Relaxed structures from a DFT study of Ge on Sn's site in free-standing monolayer 1T-SnS2

They can include metastable forms and reference structures, such as a clean host or a free molecule. Learned potentials proposed many of the starting structures, and made any amorphous part.

A slab (GeS72Sn35, charge +1, net moment 1 μB), relaxed in r2SCAN+rVV10:
108
Lattice="21.931 0 0 -10.9655 18.9928 0 0 0 19" pbc="T T F"
S 5.455 1.052 8.014
S 9.134 1.059 8.028
S 12.805 1.063 8.043
S 16.477 1.06 8.048
S -0.01 4.206 8.035
S 3.637 4.197 8.017
S 7.312 4.216 8.024
S 10.971 4.221 8.049
S -1.836 7.367 8.041
S 1.817 7.372 8.019
S 5.483 7.375 8.014
S 9.147 7.38 8.033
S -3.665 10.541 8.03
S -0.007 10.541 8.012
S 3.656 10.549 8.006
S 7.32 10.554 8.014
S 10.973 10.552 8.031
S 14.617 10.554 8.043
S -5.495 13.719 8.023
S -1.834 13.716 8.008
S 1.831 13.723 8.005
S 5.49 13.728 8.012
S 9.153 13.743 8.017
S 12.783 13.742 8.025
S -7.326 16.888 8.02
S -3.666 16.886 8.014
S 0.003 16.892 8.017
S 3.667 16.896 8.026
S 7.32 16.897 8.028
S 1.718 0.995 8.064
S 20.207 0.996 8.081
S 14.627 4.22 8.061
S 18.288 4.196 8.055
S 12.798 7.383 8.056
S 16.45 7.374 8.058
S 10.965 17.008 8.067
Ge 0.003 0 9.494
Sn 3.617 0 9.482
Sn 7.292 0 9.483
Sn 10.967 0 9.496
Sn 14.636 0 9.509
Sn 18.312 0.001 9.509
Sn -1.808 3.133 9.52
Sn 1.808 3.132 9.488
Sn 5.472 3.16 9.479
Sn 9.136 3.165 9.506
Sn 12.797 3.165 9.523
Sn 16.455 3.162 9.526
Sn 0 6.322 9.504
Sn 3.647 6.318 9.477
Sn 7.307 6.33 9.492
Sn 10.966 6.331 9.522
Sn 14.622 6.329 9.532
Sn 18.282 6.317 9.527
Sn -5.484 9.495 9.515
Sn -1.827 9.493 9.492
Sn 1.827 9.494 9.475
Sn 5.481 9.497 9.472
Sn 9.137 9.499 9.492
Sn 12.792 9.498 9.515
Sn -7.319 12.676 9.501
Sn -3.658 12.663 9.48
Sn 0.001 12.661 9.465
Sn 3.657 12.663 9.47
Sn 7.316 12.674 9.473
Sn 10.965 12.67 9.485
Sn -5.493 15.834 9.484
Sn -1.83 15.828 9.471
Sn 1.831 15.828 9.479
Sn 5.489 15.831 9.491
Sn -9.156 15.86 9.493
Sn 9.155 15.86 9.485
S 0.008 1.985 10.925
S 5.471 5.269 10.949
S 3.652 8.435 10.941
S -1.824 11.614 10.949
S 1.827 11.608 10.937
S 5.484 11.614 10.938
S -3.659 14.777 10.947
S -0.003 14.77 10.94
S 3.657 14.769 10.947
S -1.84 17.933 10.949
S -9.241 18 10.915
S 9.248 17.995 10.923
S 3.646 2.102 10.952
S 7.295 2.104 10.954
S 10.96 2.102 10.974
S 14.627 2.099 10.987
S 18.29 2.099 10.983
S -1.808 5.253 10.982
S 1.823 5.25 10.958
S 9.125 5.275 10.972
S 12.79 5.274 10.992
S 16.456 5.271 10.995
S -3.644 8.443 10.978
S 0.006 8.442 10.958
S 7.301 8.447 10.952
S 14.621 8.449 10.986
S 10.956 8.451 10.976
S -5.482 11.622 10.964
S 9.133 11.621 10.952
S 12.787 11.623 10.966
S -7.324 14.799 10.959
S 7.326 14.79 10.952
S 10.964 14.785 10.955
S -5.512 17.94 10.951
S 1.831 17.929 10.961
S 5.511 17.931 10.97

A slab (GeS72Sn35, charge +2), relaxed in HSE06:
108
Lattice="21.9573 0 0 -10.9787 19.0156 0 0 0 19" pbc="T T F"
S 19.796 1.2 7.79
S 2.163 0.953 7.907
S 16.276 1.09 7.942
S 18.168 4.338 7.93
S 0.032 4.162 7.985
S 3.692 4.179 8.044
S 14.565 4.266 8.031
S -1.835 7.396 8.044
S -10.368 18.66 7.952
S 5.589 1.019 8.124
S 9.161 1.049 8.124
S 12.742 1.065 8.075
S 7.333 4.224 8.084
S 10.952 4.24 8.077
S 1.837 7.371 8.068
S 5.49 7.389 8.074
S 9.142 7.416 8.067
S 12.784 7.431 8.061
S 16.429 7.449 8.053
S -3.654 10.574 8.119
S 0.009 10.555 8.113
S 3.66 10.56 8.109
S 7.319 10.583 8.081
S 10.982 10.607 8.065
S 14.635 10.608 8.101
S 1.833 13.719 8.123
S 5.501 13.738 8.117
S 9.169 13.821 8.12
S -0.005 16.897 8.131
S 3.634 16.897 8.063
S 7.388 16.858 8.062
S -5.472 13.747 8.198
S -1.821 13.725 8.154
S 12.843 13.847 8.187
S -3.64 16.89 8.181
S -7.31 16.838 8.257
Sn 19.982 3.158 9.227
Sn 18.19 0.131 9.25
Sn 16.398 3.212 9.436
Sn 14.588 0.034 9.495
Sn 1.846 3.19 9.463
Sn 5.536 3.18 9.537
Sn 12.781 3.193 9.524
Sn -0.022 6.309 9.469
Sn 3.66 6.328 9.515
Sn 7.324 6.349 9.528
Sn 18.263 6.345 9.472
Sn 10.969 6.356 9.521
Sn 14.613 6.362 9.507
Sn -5.482 9.493 9.548
Sn -1.82 9.48 9.545
Sn 5.474 9.489 9.542
Sn 9.147 9.514 9.519
Sn 12.805 9.514 9.526
Sn 10.993 12.674 9.515
Sn 5.419 15.866 9.517
Sn 7.403 0.008 9.615
Sn 10.991 0.013 9.577
Sn 9.163 3.185 9.558
Sn 1.823 9.481 9.554
Sn -7.267 12.625 9.61
Sn -3.616 12.642 9.613
Sn 7.28 12.636 9.557
Sn 0.014 12.653 9.588
Sn 3.643 12.661 9.575
Sn -1.781 15.828 9.611
Sn 1.823 15.84 9.56
Sn -7.143 19.011 9.615
Sn -5.372 15.815 9.675
Sn 8.932 15.752 9.688
Sn -8.902 15.747 9.828
Ge -10.867 18.932 10.126
S 0.014 1.998 10.842
S 18.258 2.13 10.83
S -1.833 5.149 10.836
S 14.632 2.14 10.945
S 1.8 5.224 10.939
S 16.445 5.286 10.931
S 10.971 14.932 10.94
S 5.576 18.011 10.866
S 9.226 17.994 10.864
S 3.649 2.123 10.956
S 7.328 2.134 11.03
S 10.983 2.137 11.013
S 5.477 5.283 10.975
S 9.142 5.311 10.988
S 12.793 5.312 10.97
S -3.65 8.403 10.979
S -0.005 8.383 10.977
S 3.651 8.415 10.992
S 7.319 8.471 10.979
S 10.967 8.489 10.972
S 14.621 8.468 10.982
S -1.803 11.574 11.041
S 1.838 11.589 11.029
S 5.483 11.605 11.015
S 9.158 11.674 10.976
S 12.792 11.656 11.003
S 0.036 14.773 11.047
S 3.665 14.802 11.01
S 1.867 17.966 11.001
S -5.465 11.579 11.051
S -3.591 14.756 11.1
S 7.227 14.774 11.092
S -5.438 17.949 11.106
S -9.096 17.977 11.137
S -1.787 17.955 11.062
S -7.198 14.718 11.21

A slab (GeS72Sn35, charge +2), relaxed in HSE06:
108
Lattice="21.9573 0 0 -10.9787 19.0156 0 0 0 19" pbc="T T F"
S 1.866 1.038 7.841
S 16.46 1.005 7.817
S 12.692 1.098 7.788
S 18.311 4.233 7.834
S 5.496 1.043 7.946
S 9.129 1.043 7.943
S 20.294 0.992 7.86
S 0.036 4.214 7.887
S 3.677 4.226 7.901
S 7.323 4.229 7.917
S 10.96 4.247 7.897
S 14.626 4.23 7.866
S -1.82 7.406 7.942
S 5.486 7.394 7.941
S 9.152 7.404 7.937
S 12.809 7.417 7.939
S 16.468 7.421 7.933
S 1.829 7.395 7.954
S -3.661 10.588 8.005
S 0.004 10.584 8.01
S 3.651 10.572 8.001
S 7.321 10.55 7.968
S 10.984 10.598 7.998
S 14.626 10.613 8.009
S -1.824 13.738 8.04
S -5.51 13.75 8.047
S 7.314 16.808 8.041
S -7.361 16.896 8.04
S -3.666 16.891 8.021
S 0.032 16.884 8.021
S 5.487 13.741 8.063
S 1.856 13.758 8.066
S 9.161 13.777 8.067
S 12.758 13.816 8.088
S 3.795 16.888 8.123
S 10.819 17.099 8.265
Sn 14.456 0.107 9.13
Sn 18.374 0.061 9.121
Ge 0.292 0.158 9.176
Sn -1.815 3.168 9.262
Sn 1.865 3.194 9.332
Sn 12.783 3.212 9.317
Sn 16.475 3.2 9.265
Sn 7.323 0 9.43
Sn 5.508 3.179 9.369
Sn 9.144 3.179 9.37
Sn -3.655 6.346 9.354
Sn 0.001 6.343 9.385
Sn 3.661 6.333 9.388
Sn 7.324 6.337 9.385
Sn 10.981 6.347 9.379
Sn 14.642 6.359 9.361
Sn -5.491 9.522 9.435
Sn -1.832 9.512 9.441
Sn 1.824 9.498 9.441
Sn 5.476 9.473 9.423
Sn 9.163 9.483 9.418
Sn 12.811 9.516 9.43
Sn -7.258 19.014 9.423
Sn -0.049 19.013 9.401
Sn 3.657 12.644 9.503
Sn 7.315 12.579 9.455
Sn -7.33 12.7 9.503
Sn -3.663 12.679 9.49
Sn -0.002 12.675 9.495
Sn 10.972 12.669 9.505
Sn -5.491 15.845 9.494
Sn -1.833 15.839 9.482
Sn 1.832 15.84 9.531
Sn 5.553 15.74 9.616
Sn 9.043 15.755 9.631
Sn -9.169 15.893 9.568
S -0.034 1.894 10.678
S 14.686 2.034 10.702
S 18.297 2.06 10.661
S 3.639 2.127 10.808
S 7.323 2.126 10.842
S 11.012 2.122 10.799
S -1.825 5.206 10.785
S 1.805 5.228 10.829
S 16.478 5.241 10.778
S 5.486 5.268 10.83
S 9.161 5.271 10.828
S 12.837 5.255 10.81
S 1.904 18.044 10.826
S -9.238 18.126 10.813
S -3.659 8.414 10.859
S -0.007 8.418 10.875
S 3.646 8.405 10.873
S 7.322 8.425 10.857
S 10.993 8.423 10.864
S 14.642 8.433 10.861
S 5.48 11.548 10.914
S -5.495 11.616 10.926
S -1.832 11.607 10.927
S 1.826 11.601 10.933
S 9.155 11.562 10.911
S 12.801 11.626 10.933
S -3.661 14.797 10.941
S -5.487 17.983 10.914
S -1.819 17.979 10.9
S 7.31 14.556 11.029
S -7.332 14.827 10.973
S -0.001 14.803 10.955
S 3.666 14.796 10.997
S 10.939 14.848 11.011
S 6.149 17.737 11.212
S 8.249 17.803 11.196

A slab (GeS72Sn35, charge +1, net moment 1 μB), relaxed in HSE06:
108
Lattice="21.9573 0 0 -10.9787 19.0156 0 0 0 19" pbc="T T F"
S 1.849 1.068 7.857
S 5.501 1.06 7.95
S 3.668 4.234 7.949
S 12.82 1.048 7.983
S 16.502 1.034 8.001
S 9.156 1.052 7.975
S 0.003 4.202 7.981
S 7.332 4.233 7.953
S 10.99 4.226 7.962
S 14.653 4.217 7.972
S 18.325 4.187 7.986
S -1.825 7.381 8.003
S 1.824 7.387 8
S 5.489 7.403 7.975
S 9.155 7.405 7.963
S 12.818 7.401 7.966
S 16.483 7.388 7.986
S -3.659 10.565 8.008
S -0.005 10.56 8.016
S 3.652 10.566 8.008
S 7.317 10.578 7.985
S 10.978 10.583 7.974
S 14.639 10.582 7.987
S -5.5 13.745 8.005
S -1.837 13.732 8.016
S 1.826 13.732 8.022
S 5.486 13.741 8.026
S 9.147 13.775 8.004
S 12.787 13.778 7.99
S -7.339 16.917 7.984
S -3.67 16.902 8.001
S -0.003 16.896 8.008
S 3.665 16.896 8.025
S 20.233 0.921 8.082
S 7.312 16.897 8.05
S 10.911 17.063 8.087
Ge 0.249 0.144 9.156
Sn 3.699 0.008 9.396
Sn 7.331 0.004 9.429
Sn 10.978 0 9.44
Sn 14.625 -0.001 9.448
Sn -1.812 3.137 9.437
Sn 1.856 3.2 9.394
Sn 5.512 3.182 9.394
Sn 9.161 3.175 9.412
Sn 12.813 3.173 9.419
Sn 16.472 3.166 9.429
Sn -3.651 6.324 9.442
Sn 3.669 6.346 9.429
Sn 7.33 6.346 9.412
Sn 10.987 6.343 9.41
Sn 14.644 6.34 9.418
Sn -5.49 9.508 9.443
Sn 5.489 9.507 9.44
Sn 9.154 9.51 9.421
Sn 12.812 9.513 9.419
Sn -7.328 12.692 9.444
Sn 7.311 12.665 9.45
Sn 10.977 12.682 9.432
Sn -9.169 15.879 9.442
Sn -0.001 6.336 9.451
Sn -1.833 9.504 9.464
Sn 1.825 9.504 9.461
Sn -3.665 12.676 9.465
Sn -0.008 12.673 9.471
Sn 3.648 12.668 9.472
Sn -5.492 15.848 9.453
Sn -1.835 15.844 9.462
Sn 1.817 15.841 9.472
Sn 5.466 15.833 9.497
Sn 9.117 15.832 9.496
Sn 7.293 18.997 9.489
S 0.036 1.915 10.753
S 3.65 2.108 10.827
S -9.301 18.09 10.755
S 7.315 2.121 10.862
S 10.982 2.12 10.873
S 14.648 2.112 10.881
S 18.32 2.097 10.891
S -1.807 5.236 10.893
S 1.831 5.25 10.884
S 5.494 5.275 10.862
S 9.155 5.285 10.861
S 12.816 5.284 10.866
S 16.478 5.269 10.879
S -3.66 8.434 10.898
S -0.001 8.435 10.91
S 3.662 8.437 10.896
S 7.327 8.451 10.874
S 10.984 8.457 10.867
S 14.636 8.45 10.876
S -5.504 11.628 10.899
S -1.838 11.616 10.917
S 1.823 11.61 10.92
S 5.491 11.611 10.907
S 9.152 11.629 10.883
S 12.802 11.636 10.881
S -7.347 14.833 10.896
S -3.674 14.798 10.911
S -0.012 14.79 10.92
S 3.643 14.78 10.932
S 7.3 14.777 10.948
S 10.975 14.818 10.896
S 5.473 17.95 10.946
S -5.516 17.977 10.886
S -1.84 17.969 10.896
S 1.824 17.965 10.907
S 8.884 17.809 11.143

A slab (GeS72Sn35, charge +1, net moment 1 μB), relaxed in HSE06:
108
Lattice="21.9573 0 0 -10.9787 19.0156 0 0 0 19" pbc="T T F"
S 2.169 1.068 7.828
S 18.217 4.264 7.847
S 20.012 1.014 7.864
S 16.367 1.056 7.909
S 0.039 4.154 7.871
S 3.722 4.24 7.921
S 14.591 4.245 7.945
S -1.831 7.386 7.934
S 5.465 1.037 8.029
S 9.124 1.044 8.022
S 12.763 1.052 7.989
S 7.331 4.227 7.986
S 10.961 4.236 7.985
S 1.84 7.382 7.957
S 5.501 7.413 7.983
S 9.148 7.419 7.993
S 12.791 7.426 7.985
S 16.442 7.427 7.959
S -3.664 10.574 8.015
S -0.001 10.563 8.004
S 3.661 10.57 8.012
S 7.331 10.605 8.018
S 10.978 10.61 8.023
S 14.626 10.609 8.026
S 1.828 13.728 8.033
S 5.5 13.747 8.043
S -0.014 16.894 8.04
S 3.658 16.889 8.013
S -1.84 13.735 8.052
S -5.496 13.757 8.088
S 9.186 13.83 8.085
S 12.795 13.822 8.096
S -3.68 16.898 8.09
S 7.384 16.869 8.059
S -7.323 16.911 8.173
S 11.058 17.313 8.361
Sn 20.052 3.09 9.16
Sn 18.253 0.079 9.294
Sn 1.888 3.152 9.29
Sn 14.613 0.013 9.428
Sn 5.513 3.186 9.429
Sn 9.155 3.18 9.447
Sn 12.793 3.18 9.427
Sn 16.431 3.183 9.356
Sn -0.01 6.295 9.354
Sn 3.662 6.342 9.412
Sn 14.626 6.35 9.411
Sn 18.287 6.316 9.361
Sn 7.323 6.354 9.436
Sn 10.974 6.352 9.438
Sn -1.827 9.482 9.434
Sn 1.822 9.491 9.443
Sn 16.468 9.499 9.45
Sn 10.978 0.003 9.473
Sn 5.487 9.515 9.454
Sn 9.148 9.523 9.458
Sn 12.805 9.519 9.458
Sn -7.31 12.676 9.519
Sn -3.649 12.657 9.506
Sn 0.001 12.662 9.484
Sn 3.653 12.674 9.482
Sn 7.312 12.69 9.494
Sn 10.979 12.689 9.503
Sn -1.816 15.835 9.514
Sn 1.828 15.842 9.479
Sn 5.473 15.859 9.488
Sn -3.631 19.011 9.514
Sn 3.72 0.001 9.588
Sn -9.115 15.846 9.624
Sn -5.461 15.828 9.581
Sn 9.108 15.861 9.617
Ge 10.964 18.695 10.162
S 0.05 1.87 10.65
S -1.808 5.136 10.731
S 18.291 2.137 10.779
S 1.799 5.196 10.804
S 16.469 5.273 10.829
S 7.309 2.128 10.91
S 10.973 2.128 10.902
S 14.637 2.134 10.858
S 3.642 2.16 10.887
S 5.476 5.286 10.875
S 9.139 5.295 10.892
S 12.804 5.294 10.876
S -3.644 8.392 10.863
S -0.005 8.382 10.858
S 3.645 8.422 10.887
S 14.636 8.448 10.891
S 7.313 8.459 10.899
S 10.973 8.464 10.902
S -5.479 11.592 10.943
S -1.819 11.58 10.925
S 1.828 11.592 10.92
S 5.482 11.613 10.927
S 9.143 11.638 10.933
S 12.803 11.63 10.943
S 0.013 14.777 10.945
S 3.656 14.795 10.935
S 1.844 17.969 10.913
S 5.537 18.011 10.854
S -7.299 14.77 11.032
S -3.631 14.769 10.987
S 7.281 14.79 10.988
S 10.971 14.821 11.002
S -5.461 17.971 11.021
S -1.813 17.963 10.955
S 9.096 17.965 11.121
S -9.096 17.971 11.172

A slab (GeS72Sn35), relaxed in HSE06:
108
Lattice="21.9573 0 0 -10.9787 19.0156 0 0 0 19" pbc="T T F"
S 5.46 1.051 8.047
S 9.141 1.052 8.045
S 12.818 1.052 8.047
S 7.312 4.223 8.041
S 10.98 4.224 8.039
S 14.646 4.222 8.042
S 5.481 7.391 8.05
S 9.147 7.397 8.04
S 12.811 7.396 8.039
S 16.477 7.39 8.048
S 7.318 10.574 8.049
S 10.979 10.573 8.04
S 14.639 10.574 8.046
S 12.799 13.762 8.047
S 1.721 0.995 8.095
S 20.234 0.995 8.098
S 16.497 1.05 8.051
S 0 4.217 8.059
S 3.639 4.206 8.051
S 18.317 4.205 8.051
S -1.825 7.388 8.061
S 1.825 7.389 8.061
S -3.657 10.565 8.055
S 0 10.562 8.06
S 3.658 10.566 8.058
S -5.494 13.741 8.054
S -1.831 13.734 8.056
S 1.833 13.735 8.059
S 5.494 13.742 8.06
S 9.157 13.763 8.05
S -7.331 16.909 8.055
S -3.668 16.903 8.053
S 0.001 16.901 8.053
S 3.67 16.903 8.059
S 7.329 16.909 8.06
S 10.977 17.027 8.097
Ge 0 -0.002 9.501
Sn 3.619 0 9.502
Sn 7.302 0.001 9.496
Sn 10.979 0.001 9.496
Sn 14.655 0.001 9.502
Sn 18.338 0.001 9.507
Sn -1.809 3.135 9.505
Sn 1.808 3.135 9.505
Sn 5.479 3.164 9.49
Sn 9.146 3.168 9.487
Sn 12.812 3.168 9.489
Sn 16.478 3.164 9.492
Sn -3.651 6.325 9.502
Sn 0 6.328 9.516
Sn 3.651 6.325 9.503
Sn 7.316 6.337 9.489
Sn 10.979 6.339 9.486
Sn 14.642 6.337 9.489
Sn -5.489 9.508 9.498
Sn -1.83 9.505 9.51
Sn 1.83 9.505 9.512
Sn 5.49 9.508 9.5
Sn 9.149 9.512 9.488
Sn 12.809 9.512 9.487
Sn -7.327 12.692 9.497
Sn -3.663 12.679 9.505
Sn 0 12.678 9.508
Sn 3.663 12.679 9.51
Sn 7.328 12.692 9.501
Sn 10.979 12.689 9.489
Sn -1.833 15.849 9.504
Sn 1.833 15.849 9.508
Sn -9.169 15.881 9.503
Sn -5.5 15.853 9.507
Sn 5.499 15.852 9.515
Sn 9.168 15.882 9.508
S 0 1.988 10.912
S 3.652 2.108 10.948
S 7.312 2.113 10.94
S 10.978 2.115 10.94
S 14.645 2.114 10.943
S 5.487 5.276 10.943
S 9.148 5.281 10.937
S 12.81 5.282 10.937
S 16.471 5.277 10.944
S 7.322 8.451 10.942
S 10.979 8.454 10.937
S 14.636 8.451 10.94
S -5.497 11.626 10.948
S 9.153 11.627 10.942
S 12.806 11.627 10.94
S 10.98 14.799 10.949
S -9.257 18.022 10.911
S -1.838 17.964 10.946
S 1.836 17.964 10.95
S 9.258 18.022 10.914
S 18.307 2.109 10.951
S -1.822 5.257 10.957
S 1.822 5.257 10.958
S -3.661 8.444 10.951
S -0.001 8.447 10.961
S 3.66 8.444 10.953
S -1.833 11.622 10.956
S 1.831 11.621 10.958
S 5.497 11.625 10.952
S -7.336 14.81 10.952
S -3.665 14.794 10.953
S -0.001 14.793 10.955
S 3.663 14.794 10.959
S 7.336 14.809 10.958
S -5.515 17.964 10.951
S 5.515 17.965 10.957

A slab (GeS72Sn35, charge -1, net moment 1 μB), relaxed in r2SCAN+rVV10:
108
Lattice="21.931 0 0 -10.9655 18.9928 0 0 0 19" pbc="T T F"
S 5.452 1.052 8.039
S 9.136 1.053 8.036
S 12.791 1.053 8.029
S 16.479 1.052 8.025
S 0.002 4.216 8.034
S 3.638 4.195 8.037
S 7.303 4.216 8.032
S 10.963 4.212 8.027
S 14.625 4.218 8.024
S 18.295 4.196 8.028
S -1.816 7.388 8.038
S 1.818 7.387 8.04
S 5.48 7.386 8.034
S 9.13 7.389 8.027
S 12.799 7.39 8.025
S 16.45 7.388 8.03
S 0 10.546 8.045
S -3.653 10.554 8.041
S 3.652 10.551 8.038
S 7.308 10.551 8.029
S 10.966 10.558 8.026
S 14.623 10.553 8.032
S -5.475 13.726 8.041
S -1.833 13.72 8.048
S 1.83 13.719 8.043
S 5.475 13.724 8.032
S 9.152 13.745 8.027
S 12.782 13.746 8.032
S -7.313 16.886 8.038
S -3.66 16.873 8.043
S -0.002 16.88 8.04
S 3.657 16.872 8.032
S 7.315 16.885 8.026
S 1.763 1.017 8.063
S 20.171 1.018 8.056
S 10.968 16.959 8.058
Ge 0 0 9.5
Sn 3.608 0 9.506
Sn 7.29 0 9.506
Sn 10.965 0 9.499
Sn 14.641 0 9.493
Sn 18.322 0 9.493
Sn -1.804 3.125 9.497
Sn 1.804 3.125 9.503
Sn 5.468 3.157 9.5
Sn 9.133 3.162 9.495
Sn 12.798 3.162 9.489
Sn 16.462 3.157 9.487
Sn -3.645 6.314 9.497
Sn 0 6.315 9.507
Sn 3.645 6.314 9.503
Sn 7.305 6.328 9.495
Sn 10.965 6.331 9.49
Sn 14.626 6.328 9.489
Sn -5.483 9.496 9.499
Sn -1.828 9.49 9.509
Sn 1.828 9.491 9.508
Sn 5.483 9.496 9.498
Sn 9.138 9.502 9.49
Sn 12.793 9.502 9.491
Sn -7.32 12.679 9.501
Sn -3.66 12.664 9.511
Sn 0 12.662 9.515
Sn 3.66 12.665 9.504
Sn 7.32 12.679 9.493
Sn 10.965 12.678 9.49
Sn -5.497 15.835 9.511
Sn -1.833 15.83 9.511
Sn 1.832 15.83 9.504
Sn 5.497 15.835 9.498
Sn -9.161 15.868 9.501
Sn 9.161 15.868 9.494
S -0.002 2.034 10.94
S -9.206 17.975 10.943
S 9.202 17.975 10.936
S 3.65 2.108 10.972
S 7.307 2.12 10.967
S 10.967 2.112 10.959
S 14.626 2.119 10.956
S 18.278 2.107 10.961
S -1.816 5.247 10.966
S 1.814 5.248 10.97
S 5.489 5.269 10.966
S 9.133 5.273 10.959
S 12.799 5.272 10.955
S 16.442 5.266 10.957
S -3.658 8.439 10.966
S 0 8.434 10.972
S 3.658 8.441 10.967
S 7.312 8.442 10.959
S 10.965 8.448 10.956
S 14.619 8.44 10.958
S -5.486 11.604 10.968
S -1.835 11.602 10.976
S 1.837 11.603 10.974
S 5.486 11.607 10.963
S 9.147 11.606 10.958
S 12.781 11.605 10.96
S -7.33 14.797 10.97
S -3.661 14.775 10.976
S 0.002 14.781 10.975
S 3.663 14.776 10.966
S 7.328 14.798 10.96
S 10.963 14.776 10.964
S -5.514 17.94 10.973
S -1.826 17.94 10.97
S 1.83 17.94 10.963
S 5.514 17.94 10.959

A slab (GeS72Sn35, charge -2), relaxed in r2SCAN+rVV10:
108
Lattice="21.931 0 0 -10.9655 18.9928 0 0 0 19" pbc="T T F"
S 1.857 1.07 8.023
S 5.466 1.051 8.046
S 9.145 1.053 8.043
S 12.785 1.053 8.04
S 16.465 1.052 8.039
S 20.077 1.071 8.019
S 0 4.228 8.024
S 3.645 4.206 8.042
S 7.307 4.217 8.04
S 10.965 4.211 8.038
S 14.624 4.218 8.036
S 18.287 4.207 8.038
S -1.815 7.399 8.033
S 1.815 7.398 8.035
S 5.485 7.392 8.038
S 9.13 7.39 8.037
S 12.8 7.39 8.036
S 16.445 7.394 8.036
S 0 10.549 8.044
S 7.306 10.545 8.038
S 14.625 10.546 8.039
S -3.653 10.554 8.041
S 3.653 10.553 8.04
S 10.966 10.556 8.038
S -5.466 13.722 8.04
S -1.831 13.719 8.048
S 1.829 13.719 8.046
S 5.466 13.721 8.036
S 9.144 13.733 8.041
S 12.788 13.732 8.043
S 10.966 16.849 8.022
S -7.302 16.878 8.03
S -3.651 16.865 8.042
S -0.001 16.88 8.045
S 3.65 16.865 8.037
S 7.303 16.878 8.025
Ge 0 0 9.496
Sn 3.598 0 9.506
Sn 7.288 0 9.509
Sn 10.965 0 9.508
Sn 14.642 0 9.503
Sn 18.333 0 9.5
Sn -1.799 3.116 9.499
Sn 1.799 3.116 9.502
Sn 5.461 3.153 9.507
Sn 9.131 3.161 9.505
Sn 12.801 3.161 9.502
Sn 16.47 3.153 9.501
Sn -3.644 6.311 9.5
Sn 0 6.306 9.5
Sn 3.645 6.312 9.503
Sn 7.303 6.326 9.502
Sn 10.966 6.33 9.499
Sn 14.628 6.326 9.5
Sn -5.483 9.496 9.503
Sn -1.828 9.487 9.506
Sn 1.828 9.487 9.506
Sn 5.483 9.496 9.503
Sn 9.138 9.504 9.501
Sn 12.793 9.504 9.501
Sn -7.321 12.68 9.506
Sn -3.663 12.666 9.51
Sn 0 12.662 9.512
Sn 3.663 12.666 9.507
Sn 7.321 12.68 9.503
Sn 10.966 12.686 9.505
Sn -5.505 15.84 9.508
Sn -1.835 15.832 9.512
Sn 1.835 15.831 9.509
Sn 5.505 15.84 9.502
Sn -9.166 15.875 9.504
Sn 9.166 15.876 9.501
S -0.002 2.138 10.977
S 3.66 2.114 10.981
S 7.314 2.127 10.976
S 10.967 2.113 10.97
S 14.618 2.127 10.97
S 18.27 2.115 10.976
S -1.822 5.258 10.961
S 1.82 5.258 10.964
S 5.498 5.271 10.973
S 9.135 5.275 10.967
S 12.797 5.274 10.965
S 16.433 5.271 10.968
S -3.66 8.445 10.967
S 0 8.436 10.969
S 3.66 8.446 10.969
S 7.313 8.44 10.967
S 10.966 8.444 10.965
S 14.619 8.439 10.966
S -5.481 11.598 10.971
S -1.835 11.601 10.974
S 1.836 11.601 10.973
S 5.481 11.6 10.969
S 9.15 11.595 10.971
S 12.781 11.594 10.972
S -7.323 14.785 10.968
S -3.659 14.773 10.975
S 0.001 14.78 10.976
S 3.66 14.773 10.971
S 7.323 14.787 10.964
S 10.965 14.765 10.98
S -9.115 17.924 10.98
S -5.502 17.94 10.97
S -1.82 17.939 10.975
S 1.822 17.939 10.972
S 5.502 17.941 10.964
S 9.115 17.924 10.976
